Relaxed structures from a DFT study of interstitial H in amorphous In-Ga oxide (In:Ga = 1:5)

They can include metastable forms and reference structures, such as a clean host or a free molecule. Learned potentials proposed many of the starting structures, and made any amorphous part.

A periodic cell (Ga60HIn12O108, charge +1), relaxed in HSE06:
181
Lattice="13.0556 0 0 0 13.0556 0 0 0 13.0556" pbc="T T T"
In 7.854 7.733 0.038
Ga 9.687 9.996 0.058
O 11.633 5.096 0.245
Ga 11.367 7.067 0.302
O 11.369 9.227 0.311
O 9.305 11.725 0.298
O 9.575 6.557 0.421
Ga 0.35 4.63 0.641
Ga 4.504 9.252 0.723
O 0.075 2.767 0.82
In 2.016 7.629 0.753
O 5.831 3.306 0.945
O 4.582 0.61 0.985
O 2.093 5.49 1.021
Ga 4.178 2.384 1.084
Ga 5.566 5.109 1.13
O 7.166 5.914 1.058
O 9.235 3.709 1.339
O 3.803 10.894 1.257
O 8.526 9.194 1.36
O 6.544 12.031 1.385
O 10.195 0.645 1.741
Ga 8.781 5.451 1.694
Ga 1.66 10.989 1.73
O 12.602 11.173 1.667
O 3.865 8.087 1.974
O 1.183 9.166 2.017
Ga 12.31 9.303 2.017
O 11.704 7.467 2.145
Ga 4.835 12.2 2.089
In 8.473 12.113 2.234
O 0.014 0.651 2.349
O 3.087 3.072 2.34
Ga 2.789 4.895 2.649
O 4.599 5.526 2.624
Ga 11.588 12.585 2.557
Ga 0.044 2.502 2.699
O 0.379 4.427 2.702
In 9.386 2.247 2.82
Ga 7.908 8.991 3.097
O 10.257 11.361 3.127
Ga 4.959 7.271 3.227
O 6.723 7.644 3.207
O 2.062 11.898 3.251
O 9.411 5.848 3.366
O 8.148 0.737 3.572
O 11.345 2.757 3.615
Ga 10.644 7.24 3.587
O 7.6 10.727 3.597
O 1.496 6.813 3.722
O 7.635 3.655 3.772
O 12.244 9.404 3.94
O 4.775 11.848 3.881
Ga 0.897 0.151 4.004
O 9.545 8.66 3.966
O 1.315 1.986 4.107
Ga 0.286 5.575 4.155
O 4.766 2.094 4.349
Ga 3.035 2.653 4.407
O 2.793 4.54 4.498
In 1.112 8.661 4.478
Ga 10.597 10.135 4.454
O 12.17 12.738 4.471
Ga 8.627 4.86 4.697
Ga 6.217 11.017 4.745
Ga 6.143 3.121 4.806
O 11.756 6.454 4.831
O 4.16 7.198 4.928
Ga 3.192 11.551 4.891
O 2.807 9.706 5.078
Ga 11.584 3.471 5.276
O 5.915 9.368 5.302
Ga 7.966 0.534 5.356
H 7.531 6.805 5.414
O 0.097 4.349 5.588
O 5.502 4.688 5.646
O 1.899 12.714 5.583
O 9.808 3.916 5.715
Ga 3.769 5.565 5.741
Ga 4.3 8.833 5.82
O 7.911 6.068 5.924
O 6.875 12.264 5.952
Ga 11.23 12.738 6.026
O 9.654 0.705 6.114
O 7.408 2.216 6.066
O 10.579 11.001 6.086
O 2.674 2.673 6.513
Ga 11.77 7.373 6.505
O 0.344 8.207 6.452
O 10.24 8.426 6.535
O 4.192 11.611 6.564
O 11.481 2.419 6.779
Ga 9.593 2.437 6.879
Ga 1.356 3.916 6.896
O 2.318 5.453 7.028
Ga 6.25 5.486 7.178
O 12.632 13.042 7.247
Ga 1.308 12.404 7.259
Ga 5.653 12.609 7.35
O 5.126 1.322 7.361
O 4.61 6.33 7.516
O 4.406 9.027 7.66
Ga 10.334 10.041 7.695
O 11.091 6.295 7.817
Ga 3.419 1.727 7.897
Ga 6.878 2.124 7.891
In 9.079 7.164 7.876
O 1.825 10.775 7.879
Ga 12.572 1.703 8.055
O 6.985 6.927 8.145
O 6.197 3.879 8.182
Ga 3.679 10.66 8.245
In 0.797 9.025 8.345
O 7.272 0.359 8.388
O 0.592 3.178 8.445
O 1.969 0.627 8.476
O 8.766 2.612 8.484
Ga 3.067 6.179 8.578
O 11.843 9.483 8.615
Ga 5.575 8.018 8.698
O 10.088 11.784 8.666
O 9.095 9.093 8.753
O 5.039 11.798 8.902
O 2.285 7.753 8.963
O 11.484 1.18 9.372
Ga 8.567 12.618 9.395
O 9.229 5.752 9.467
O 4.031 2.342 9.57
Ga 5.031 3.91 9.63
Ga 11.199 5.834 9.624
O 0.13 5.762 9.723
O 3.509 4.905 9.837
O 6.387 9.284 9.82
Ga 11.297 12.42 10.017
O 3.407 10.161 10.123
In 10.031 2.44 10.212
O 11.36 4.04 10.229
O 4.565 7.421 10.169
Ga 8.18 9.568 10.221
Ga 1.281 0.463 10.277
Ga 0.184 3.888 10.255
Ga 5.858 11.013 10.312
O 0.087 12.156 10.323
Ga 11.659 9.073 10.426
O 7.697 11.364 10.384
Ga 7.944 5.228 10.623
O 0.48 8.815 10.555
Ga 2.957 8.404 10.651
O 9.566 0.373 10.771
O 6.408 4.104 10.823
O 11.337 7.294 10.917
O 0.509 2 10.985
Ga 0.424 6.964 11.119
O 11.101 10.702 11.126
O 2.857 0.146 11.161
Ga 4.025 1.535 11.251
O 7.223 6.739 11.315
O 5.8 1.253 11.595
O 8.83 3.888 11.641
O 2.269 6.9 11.59
Ga 5.466 7.068 11.697
O 8.906 9.02 11.764
O 0.926 4.468 11.871
In 2.933 4.883 11.941
In 3.228 11.263 11.948
O 5.315 11.581 11.949
O 10.735 2.269 12.324
In 7.07 2.784 12.385
O 3.542 2.874 12.427
O 11.738 0.045 12.541
Ga 12.543 1.697 12.526
O 3.127 9.084 12.511
In 12.596 11.23 12.496
O 4.678 5.756 12.697
Ga 9.805 0.413 12.816
Ga 10.3 3.956 12.869
O 5.87 8.481 12.862
Ga 6.267 13.009 12.883
O 7.952 1.016 13.049
O 0.124 7.146 12.967
O 1.494 11.435 13.007

A periodic cell (Ga60HIn12O108, charge -1), relaxed in r2SCAN:
181
Lattice="13.0556 0 0 0 13.0556 0 0 0 13.0556" pbc="T T T"
In 7.874 7.73 0.141
Ga 9.664 10.089 0.136
Ga 11.334 6.902 0.204
O 11.422 9.473 0.215
O 9.17 11.806 0.221
O 7.874 1.062 0.261
O 11.679 5.014 0.303
O 9.538 6.444 0.474
Ga 0.412 4.571 0.615
In 1.992 7.658 0.717
Ga 4.533 9.245 0.74
O 0.161 2.726 0.801
O 4.547 0.622 1.001
O 5.785 3.335 0.953
O 2.1 5.501 0.966
Ga 4.149 2.408 1.096
Ga 5.502 5.135 1.129
O 7.13 5.877 1.076
O 3.801 10.902 1.208
O 9.257 3.692 1.424
O 8.59 9.225 1.408
O 6.492 11.986 1.424
Ga 1.566 11.024 1.707
O 12.671 11.202 1.724
O 10.194 0.689 1.778
Ga 8.706 5.397 1.797
O 3.774 8.104 1.949
Ga 12.282 9.331 1.943
O 11.571 7.537 2.02
O 1.158 9.161 2.025
Ga 4.781 12.202 2.108
In 8.446 12.228 2.212
O 0.1 0.634 2.314
O 3.044 3.092 2.347
Ga 11.615 12.618 2.482
O 4.537 5.559 2.623
Ga 0.145 2.477 2.677
O 0.5 4.418 2.709
Ga 2.705 4.927 2.671
O 6.546 7.907 2.81
In 9.43 2.282 2.946
O 10.274 11.326 2.916
Ga 7.87 9.075 3.125
Ga 4.891 7.317 3.204
O 2.104 11.895 3.232
O 9.32 5.922 3.441
Ga 10.612 7.285 3.548
O 8.106 0.79 3.597
O 11.487 2.715 3.574
O 1.494 6.795 3.675
O 7.665 10.822 3.656
O 7.613 3.751 3.771
O 12.183 9.34 3.886
O 4.771 11.87 3.904
Ga 0.911 0.129 3.995
O 9.488 8.676 4.001
O 1.338 1.972 4.141
Ga 0.291 5.563 4.171
O 4.777 2.102 4.329
Ga 10.558 10.183 4.318
Ga 3.051 2.67 4.428
In 1.09 8.669 4.425
O 12.167 12.753 4.433
O 2.796 4.551 4.53
Ga 6.153 3.143 4.795
Ga 8.579 4.919 4.821
O 11.749 6.443 4.763
Ga 6.23 11.046 4.762
O 4.142 7.205 4.918
Ga 3.201 11.543 4.912
O 2.796 9.699 5.079
O 5.884 9.36 5.184
Ga 11.668 3.381 5.257
Ga 7.966 0.533 5.381
O 9.847 3.73 5.466
O 0.114 4.36 5.62
O 5.514 4.697 5.639
O 1.896 12.706 5.581
Ga 3.816 5.559 5.767
Ga 4.303 8.831 5.819
O 10.472 11.042 5.905
O 9.688 0.742 6.041
O 6.861 12.283 5.98
Ga 11.223 12.704 6.002
O 7.396 2.221 6.064
O 8.057 5.754 6.318
O 0.328 8.167 6.429
O 2.683 2.686 6.531
Ga 11.775 7.289 6.484
O 10.263 8.341 6.602
O 4.202 11.611 6.589
Ga 9.594 2.459 6.828
O 11.498 2.461 6.848
Ga 1.369 3.924 6.943
O 2.322 5.476 7.043
Ga 6.38 5.502 7.156
Ga 1.308 12.389 7.261
O 12.619 13.022 7.257
O 5.112 1.323 7.362
Ga 5.677 12.619 7.407
O 4.658 6.344 7.495
H 8.438 10.048 7.487
Ga 10.045 10.087 7.533
O 4.455 9.043 7.659
O 11.154 6.184 7.82
In 9.097 7.014 7.815
O 1.839 10.755 7.84
Ga 3.422 1.729 7.916
Ga 6.89 2.148 7.904
Ga 12.507 1.67 8.146
O 6.183 3.884 8.183
O 11.875 10.285 8.238
O 7.021 6.934 8.292
In 0.596 9.125 8.309
Ga 3.677 10.655 8.264
O 7.234 0.388 8.439
O 8.785 2.632 8.432
O 2.001 0.593 8.486
O 0.616 3.127 8.478
Ga 3.078 6.28 8.549
O 9.977 11.966 8.525
Ga 5.636 8.046 8.687
O 2.222 7.842 8.941
O 5.083 11.749 8.936
O 9.698 8.742 9.255
Ga 11.619 11.818 9.404
O 11.494 0.988 9.454
O 9.24 5.622 9.457
Ga 8.604 12.725 9.468
O 4.012 2.381 9.588
Ga 5.03 3.954 9.616
Ga 11.163 5.707 9.643
O 0.078 5.712 9.723
O 3.509 4.971 9.808
O 6.508 9.273 9.821
O 3.342 10.183 10.118
In 10.05 2.373 10.187
O 11.389 3.928 10.228
O 4.596 7.461 10.155
Ga 8.314 9.504 10.211
Ga 1.313 0.423 10.285
Ga 0.213 3.834 10.26
O 13.005 8.659 10.277
Ga 6.011 11.03 10.323
O 0.24 12.015 10.274
O 7.847 11.31 10.369
Ga 11.122 8.839 10.534
Ga 3.004 8.413 10.612
Ga 7.95 5.229 10.659
O 9.069 0.722 10.919
O 6.386 4.137 10.853
O 11.054 10.682 10.911
O 0.525 1.942 11.012
Ga 0.339 6.97 11.067
O 2.893 0.155 11.19
O 11.188 7.022 11.173
Ga 4.041 1.565 11.266
O 7.285 6.771 11.355
O 2.189 6.955 11.505
O 5.812 1.261 11.623
O 8.822 3.914 11.716
Ga 5.524 7.123 11.684
O 0.95 4.455 11.847
O 9.001 9.01 11.839
In 2.946 4.94 11.902
O 5.383 11.59 11.936
In 3.273 11.265 11.971
In 12.544 11.198 12.326
O 10.75 2.256 12.381
In 7.089 2.782 12.416
O 3.529 2.91 12.428
Ga 12.537 1.628 12.548
O 3.18 9.057 12.48
O 11.709 -0.001 12.662
O 4.66 5.85 12.687
Ga 9.75 0.484 12.796
O 5.917 8.54 12.842
Ga 10.276 3.935 12.933
O 0.093 7.225 12.931
O 1.457 11.353 12.94
Ga 6.263 13.028 12.944

A periodic cell (Ga60HIn12O108, charge -1), relaxed in HSE06:
181
Lattice="13.0556 0 0 0 13.0556 0 0 0 13.0556" pbc="T T T"
In 7.872 7.728 0.136
Ga 9.655 10.082 0.144
O 7.87 1.062 0.229
Ga 11.333 6.896 0.198
O 11.417 9.497 0.231
O 9.177 11.803 0.239
O 11.683 5.012 0.285
O 9.537 6.442 0.473
Ga 0.413 4.566 0.603
In 1.981 7.662 0.701
Ga 4.523 9.234 0.733
O 0.152 2.728 0.805
O 5.796 3.342 0.93
O 4.558 0.624 1.009
O 2.083 5.507 0.968
Ga 4.164 2.409 1.083
Ga 5.515 5.138 1.12
O 7.129 5.91 1.131
O 3.818 10.898 1.192
O 9.281 3.705 1.444
O 8.589 9.205 1.411
O 6.501 12.005 1.425
Ga 1.551 11.02 1.703
O 12.666 11.208 1.731
O 10.193 0.687 1.773
Ga 8.715 5.404 1.802
O 3.752 8.092 1.927
Ga 12.285 9.329 1.94
O 11.56 7.542 2.013
O 1.149 9.162 1.999
Ga 4.787 12.192 2.1
In 8.449 12.229 2.217
O 0.089 0.642 2.318
O 3.065 3.089 2.337
Ga 11.612 12.621 2.489
O 4.531 5.562 2.601
Ga 0.142 2.481 2.682
O 0.504 4.419 2.716
Ga 2.712 4.909 2.653
O 6.494 7.975 2.826
In 9.444 2.275 2.93
O 10.269 11.342 2.937
Ga 7.869 9.078 3.124
Ga 4.865 7.316 3.189
O 2.1 11.889 3.221
O 9.317 5.927 3.45
Ga 10.612 7.285 3.545
O 8.137 0.793 3.598
O 11.481 2.722 3.577
O 7.657 10.825 3.648
O 1.477 6.816 3.712
O 7.626 3.746 3.79
O 12.191 9.345 3.881
O 4.765 11.848 3.894
Ga 0.915 0.127 3.984
O 9.494 8.682 3.993
O 1.355 1.965 4.123
Ga 0.294 5.564 4.176
O 4.779 2.115 4.342
Ga 10.565 10.183 4.318
Ga 3.056 2.676 4.423
O 12.17 12.764 4.432
O 2.804 4.555 4.517
In 1.073 8.671 4.456
Ga 6.159 3.15 4.799
Ga 8.59 4.917 4.832
O 11.748 6.452 4.765
Ga 6.23 11.049 4.76
O 4.149 7.21 4.912
Ga 3.198 11.532 4.908
O 2.79 9.691 5.081
O 5.897 9.383 5.244
Ga 11.667 3.384 5.258
Ga 7.969 0.54 5.378
O 9.859 3.743 5.497
O 0.114 4.358 5.619
O 5.516 4.7 5.637
O 1.887 12.686 5.571
Ga 3.82 5.564 5.759
Ga 4.309 8.832 5.819
O 10.504 11.031 5.911
O 9.687 0.732 6.048
O 6.849 12.301 5.966
Ga 11.231 12.704 5.999
O 7.395 2.217 6.064
O 8.058 5.75 6.324
O 0.303 8.176 6.444
O 2.673 2.682 6.534
Ga 11.755 7.29 6.489
O 10.242 8.332 6.612
O 4.19 11.617 6.592
Ga 9.609 2.448 6.831
O 11.51 2.434 6.826
Ga 1.368 3.924 6.943
O 2.332 5.465 7.044
Ga 6.379 5.503 7.153
Ga 1.315 12.39 7.256
O 12.627 13.015 7.252
O 5.109 1.318 7.385
Ga 5.674 12.619 7.401
O 4.658 6.336 7.48
H 8.446 10.065 7.514
Ga 10.055 10.082 7.532
O 4.444 9.034 7.661
O 11.145 6.2 7.837
In 9.087 7.009 7.823
O 1.837 10.756 7.843
Ga 3.418 1.732 7.917
Ga 6.899 2.146 7.899
Ga 12.516 1.664 8.134
O 6.187 3.879 8.178
O 7.014 6.949 8.274
In 0.61 9.123 8.305
O 11.873 10.258 8.262
Ga 3.678 10.65 8.262
O 7.239 0.389 8.434
O 8.8 2.618 8.431
O 1.993 0.597 8.485
O 0.606 3.132 8.475
Ga 3.095 6.277 8.541
O 9.994 11.968 8.539
Ga 5.647 8.067 8.691
O 2.226 7.829 8.941
O 5.095 11.73 8.923
O 9.695 8.737 9.267
O 11.504 1.004 9.442
Ga 11.623 11.794 9.415
O 9.232 5.628 9.468
Ga 8.61 12.728 9.459
O 4 2.39 9.589
Ga 5.038 3.948 9.611
O 0.061 5.702 9.742
Ga 11.153 5.712 9.655
O 3.538 4.986 9.813
O 6.519 9.285 9.822
O 3.33 10.184 10.116
In 10.067 2.36 10.181
O 11.376 3.929 10.235
O 4.607 7.478 10.155
Ga 8.323 9.519 10.214
Ga 1.303 0.424 10.287
Ga 0.198 3.829 10.263
O 13.016 8.641 10.252
Ga 6.018 11.038 10.321
O 0.229 12.022 10.281
O 7.849 11.32 10.361
Ga 11.146 8.838 10.497
Ga 3.007 8.411 10.605
Ga 7.954 5.22 10.672
O 6.401 4.116 10.837
O 9.087 0.72 10.909
O 11.073 10.663 10.92
O 0.515 1.937 11.018
Ga 0.343 6.969 11.062
O 2.884 0.154 11.19
O 11.185 7.038 11.17
Ga 4.028 1.567 11.261
O 7.274 6.745 11.377
O 2.19 6.953 11.505
O 5.793 1.262 11.626
O 8.812 3.914 11.741
Ga 5.519 7.118 11.685
O 0.966 4.438 11.842
In 2.948 4.941 11.895
O 8.963 9.026 11.853
O 5.373 11.598 11.925
In 3.266 11.26 11.965
In 12.534 11.207 12.344
O 10.746 2.256 12.383
In 7.082 2.769 12.395
O 3.532 2.913 12.425
O 3.175 9.056 12.469
Ga 12.529 1.63 12.553
O 11.705 0.002 12.658
O 4.667 5.831 12.675
Ga 9.743 0.476 12.79
Ga 10.274 3.93 12.937
O 0.088 7.228 12.918
O 5.907 8.52 12.852
O 1.452 11.341 12.937
Ga 6.252 13.031 12.943

A periodic cell (Ga60HIn12O108, charge -1), relaxed in r2SCAN:
181
Lattice="13.0556 0 0 0 13.0556 0 0 0 13.0556" pbc="T T T"
In 7.833 7.777 0.113
O 11.592 5.107 0.22
O 9.236 11.772 0.211
Ga 11.329 7.095 0.279
O 11.376 9.267 0.294
O 9.54 6.575 0.461
Ga 0.305 4.622 0.649
In 1.966 7.677 0.713
O 0.057 2.75 0.831
Ga 4.651 9.132 0.91
O 5.825 3.276 1.002
O 2.032 5.505 1.013
O 4.119 0.598 1.088
Ga 4.112 2.392 1.136
Ga 5.569 5.077 1.236
O 4.041 10.852 1.222
O 9.179 3.685 1.259
O 7.118 6.005 1.339
O 8.572 9.306 1.332
O 6.586 12.358 1.386
O 12.573 11.195 1.636
O 10.215 0.628 1.748
Ga 8.783 5.422 1.699
Ga 1.465 11.038 1.758
O 3.642 8.032 1.985
Ga 12.197 9.336 2.049
O 11.616 7.483 2.145
O 1.102 9.18 2.062
Ga 4.855 12.306 2.051
In 8.54 12.127 2.227
O 0.025 0.627 2.359
O 3.036 3.2 2.354
O 6.197 8.377 2.564
Ga 11.586 12.555 2.603
Ga 0.013 2.484 2.706
O 0.278 4.422 2.699
Ga 2.712 5.038 2.695
O 4.58 5.553 2.709
In 9.362 2.265 2.812
Ga 7.826 9.11 3.018
O 10.297 11.258 3.136
Ga 4.838 7.339 3.212
O 2.031 11.851 3.27
O 9.372 5.784 3.407
O 8.176 0.735 3.58
O 11.316 2.74 3.646
O 1.537 6.736 3.625
Ga 10.553 7.229 3.593
O 7.602 10.831 3.58
O 7.57 3.597 3.757
O 12.233 9.409 3.948
O 4.787 11.876 3.85
Ga 0.918 0.151 4.035
O 9.378 8.604 3.958
O 1.292 1.992 4.124
Ga 0.252 5.579 4.142
O 4.711 2.005 4.234
Ga 3.02 2.68 4.331
In 1.193 8.668 4.334
O 2.71 4.545 4.534
O 12.191 12.757 4.491
Ga 10.555 10.028 4.609
Ga 8.479 4.843 4.726
Ga 6.202 11.022 4.727
Ga 6.069 3.02 4.796
O 11.761 6.496 4.804
Ga 3.23 11.518 4.867
O 4.201 7.178 4.95
O 2.908 9.664 5.019
O 6.008 9.321 5.23
Ga 11.545 3.516 5.289
Ga 7.999 0.53 5.363
O 0.075 4.378 5.599
O 1.944 12.678 5.605
O 9.766 3.993 5.735
O 5.295 4.443 5.744
Ga 3.749 5.537 5.747
O 7.382 5.903 5.78
Ga 4.401 8.823 5.841
O 6.923 12.239 5.941
O 10.334 11.244 6.036
Ga 11.221 12.843 6.022
O 9.672 0.847 6.093
O 7.34 2.186 6.058
H 7.914 6.694 6.112
O 10.673 8.832 6.251
Ga 11.94 7.503 6.417
O 0.588 8.188 6.368
O 2.666 2.652 6.525
O 4.296 11.474 6.502
O 11.481 2.516 6.845
Ga 9.582 2.528 6.916
Ga 1.37 3.919 6.88
O 2.307 5.475 7.049
O 12.665 0.03 7.226
Ga 6.192 5.282 7.222
O 5.08 1.219 7.338
Ga 1.333 12.377 7.289
Ga 5.692 12.541 7.325
O 4.63 6.327 7.514
Ga 10.499 10.208 7.614
O 4.546 8.944 7.683
In 9.162 7.199 7.794
Ga 3.413 1.708 7.918
Ga 6.827 2.048 7.886
O 11.314 6.624 7.874
O 1.955 10.783 7.943
Ga 12.607 1.732 8.075
O 6.044 3.686 8.206
Ga 3.797 10.58 8.247
In 0.886 9.017 8.32
O 7.288 0.325 8.372
O 1.974 0.601 8.505
O 8.71 2.649 8.491
O 0.644 3.193 8.458
O 12.069 9.838 8.504
Ga 3.056 6.175 8.605
O 10.132 11.87 8.618
O 6.876 6.297 8.695
Ga 5.635 7.756 8.73
O 5.146 11.72 8.872
O 2.385 7.804 9.02
O 9.655 9.069 8.974
O 11.524 1.214 9.4
O 9.375 5.763 9.43
Ga 8.581 12.591 9.382
O 3.994 2.252 9.634
Ga 11.268 5.87 9.606
Ga 4.957 3.841 9.692
O 0.206 5.787 9.738
O 6.574 9.107 9.661
O 3.435 4.863 9.849
Ga 11.309 12.453 10.021
Ga 8.326 9.5 10.148
In 10.014 2.477 10.195
O 11.421 4.041 10.188
O 4.606 7.331 10.243
Ga 11.519 9.107 10.184
O 3.726 10.12 10.198
Ga 1.35 0.398 10.315
Ga 0.237 3.905 10.253
Ga 7.837 5.329 10.312
Ga 5.859 10.774 10.266
O 7.733 11.259 10.284
O 0.109 12.124 10.322
O 0.402 8.893 10.51
O 9.587 0.361 10.738
Ga 3.096 8.397 10.737
O 6.357 4.135 10.823
O 11.366 7.336 10.891
O 0.601 1.957 10.999
Ga 0.386 7.077 11.097
O 11.04 10.711 11.082
O 2.924 0.032 11.199
Ga 4.019 1.479 11.349
O 8.827 3.9 11.516
O 7.291 6.612 11.487
O 2.239 6.925 11.6
O 5.802 1.259 11.704
Ga 5.529 6.949 11.749
O 8.898 8.987 11.769
O 0.91 4.422 11.901
O 5.542 11.544 11.902
In 2.906 4.9 11.994
In 3.43 11.23 12.151
O 10.778 2.271 12.307
O 3.541 2.886 12.447
In 7.08 2.861 12.378
In 12.661 11.136 12.357
O 11.788 0.007 12.507
Ga 12.587 1.679 12.505
O 3.21 9.067 12.56
Ga 6.583 12.924 12.693
Ga 9.889 0.438 12.785
Ga 10.261 3.98 12.77
O 4.668 5.727 12.801
O 5.871 8.469 12.78
O 8.076 1.082 12.912
O 0.083 7.18 12.96
Ga 9.713 10.053 13.017
O 1.538 11.36 13.014

A periodic cell (Ga60HIn12O108, charge -1), relaxed in HSE06:
181
Lattice="13.0556 0 0 0 13.0556 0 0 0 13.0556" pbc="T T T"
Ga 9.698 10.024 0.015
O 11.587 5.116 0.215
In 7.819 7.76 0.166
O 9.257 11.758 0.238
O 11.349 9.231 0.348
Ga 11.341 7.106 0.353
Ga 0.297 4.62 0.65
O 9.557 6.617 0.552
In 1.96 7.659 0.735
O 0.049 2.75 0.829
Ga 4.527 9.178 0.791
O 5.799 3.255 0.969
O 2.022 5.519 1.025
O 4.13 0.607 1.063
Ga 4.095 2.393 1.108
O 7.153 5.843 1.126
Ga 5.547 5.056 1.194
O 3.992 10.892 1.171
O 9.241 3.683 1.314
O 8.549 9.307 1.361
O 6.573 12.351 1.378
O 12.582 11.19 1.619
O 10.209 0.617 1.744
Ga 8.782 5.409 1.723
Ga 1.487 11.037 1.736
O 3.734 8.068 1.998
O 1.133 9.181 2.039
Ga 4.837 12.311 2.031
Ga 12.231 9.334 2.06
O 11.676 7.471 2.202
In 8.533 12.098 2.232
O 3.039 3.198 2.339
O 0.011 0.626 2.355
Ga 11.583 12.55 2.597
Ga 0.007 2.481 2.702
O 0.257 4.418 2.693
Ga 2.741 5.031 2.68
O 4.586 5.551 2.672
O 6.529 7.949 2.732
In 9.385 2.238 2.818
Ga 7.895 9.062 3.083
Ga 4.922 7.319 3.218
O 10.305 11.265 3.155
O 2.029 11.852 3.254
O 9.339 5.804 3.431
O 8.197 0.72 3.578
O 1.527 6.747 3.631
Ga 10.571 7.205 3.613
O 7.574 10.796 3.554
O 11.317 2.728 3.652
O 7.559 3.595 3.772
O 4.766 11.873 3.824
Ga 0.916 0.144 4.019
O 9.476 8.626 3.977
O 12.302 9.459 3.951
O 1.301 1.98 4.097
Ga 0.263 5.569 4.134
O 4.702 2.014 4.244
Ga 3.014 2.68 4.313
In 1.196 8.656 4.361
O 2.713 4.546 4.51
O 12.192 12.77 4.487
Ga 10.624 10.041 4.63
Ga 8.466 4.836 4.739
Ga 6.184 11.033 4.702
Ga 6.061 3.024 4.802
O 11.775 6.478 4.821
O 4.188 7.169 4.93
Ga 3.221 11.511 4.862
O 2.884 9.664 5.037
O 5.935 9.332 5.149
Ga 11.541 3.514 5.286
Ga 7.999 0.528 5.359
O 0.081 4.356 5.584
O 1.932 12.665 5.59
O 9.761 3.972 5.723
Ga 3.747 5.534 5.732
O 5.284 4.439 5.751
O 7.39 5.86 5.831
Ga 4.378 8.805 5.834
O 6.909 12.24 5.919
Ga 11.23 12.856 6.019
O 9.669 0.843 6.091
O 7.329 2.171 6.055
O 10.37 11.25 6.054
H 7.901 6.657 6.158
O 10.739 8.857 6.265
Ga 11.946 7.486 6.433
O 0.595 8.164 6.385
O 2.659 2.647 6.524
O 4.289 11.483 6.495
O 11.471 2.513 6.835
Ga 9.58 2.521 6.914
Ga 1.363 3.908 6.878
O 2.311 5.454 7.036
O 12.673 0.053 7.224
Ga 6.175 5.28 7.238
Ga 1.336 12.392 7.28
Ga 5.687 12.533 7.314
O 5.082 1.208 7.361
O 4.62 6.337 7.494
Ga 10.524 10.215 7.631
O 4.56 8.95 7.673
In 9.159 7.23 7.794
Ga 3.417 1.719 7.914
Ga 6.831 2.035 7.883
O 11.301 6.603 7.868
O 1.952 10.789 7.918
Ga 12.582 1.745 8.077
O 6.054 3.674 8.206
Ga 3.789 10.574 8.241
In 0.896 9.026 8.308
O 7.295 0.31 8.365
O 1.988 0.603 8.499
O 8.716 2.627 8.49
O 0.628 3.194 8.453
O 12.094 9.852 8.515
Ga 3.058 6.172 8.576
O 10.145 11.874 8.636
O 6.806 6.273 8.743
Ga 5.63 7.772 8.755
O 5.152 11.695 8.857
O 2.383 7.793 8.987
O 9.677 9.096 8.999
O 11.503 1.229 9.398
Ga 8.593 12.594 9.381
O 9.354 5.788 9.45
O 3.99 2.288 9.623
Ga 11.248 5.883 9.604
Ga 4.977 3.862 9.69
O 6.585 9.13 9.663
O 3.469 4.897 9.844
O 0.191 5.78 9.752
Ga 11.308 12.47 10.032
In 10.003 2.491 10.207
O 11.401 4.049 10.175
Ga 11.553 9.125 10.187
Ga 8.342 9.493 10.175
O 3.648 10.133 10.186
Ga 1.336 0.432 10.297
Ga 0.211 3.915 10.256
Ga 7.812 5.376 10.322
O 4.594 7.395 10.269
Ga 5.903 10.804 10.254
O 7.756 11.262 10.291
O 0.102 12.162 10.33
O 0.442 8.879 10.488
O 9.588 0.368 10.741
Ga 3.034 8.402 10.708
O 6.367 4.146 10.829
O 11.384 7.36 10.856
O 0.574 1.976 10.989
Ga 0.363 7.077 11.101
O 11.081 10.709 11.104
O 2.907 0.077 11.184
Ga 4.012 1.512 11.331
O 8.823 3.901 11.549
O 7.277 6.681 11.474
O 2.22 6.928 11.602
O 5.789 1.275 11.692
Ga 5.517 6.977 11.762
O 8.868 8.994 11.81
O 0.908 4.42 11.906
O 5.513 11.558 11.877
In 2.89 4.916 11.966
In 3.389 11.266 12.077
O 10.769 2.279 12.305
O 3.519 2.904 12.429
In 7.076 2.866 12.371
In 12.653 11.187 12.379
O 11.773 0.029 12.508
Ga 12.57 1.697 12.499
O 3.137 9.08 12.541
Ga 6.544 12.943 12.697
Ga 9.87 0.429 12.789
Ga 10.258 3.975 12.793
O 4.643 5.732 12.775
O 8.056 1.076 12.893
O 5.854 8.461 12.853
O 0.077 7.189 12.965
O 1.53 11.382 12.995
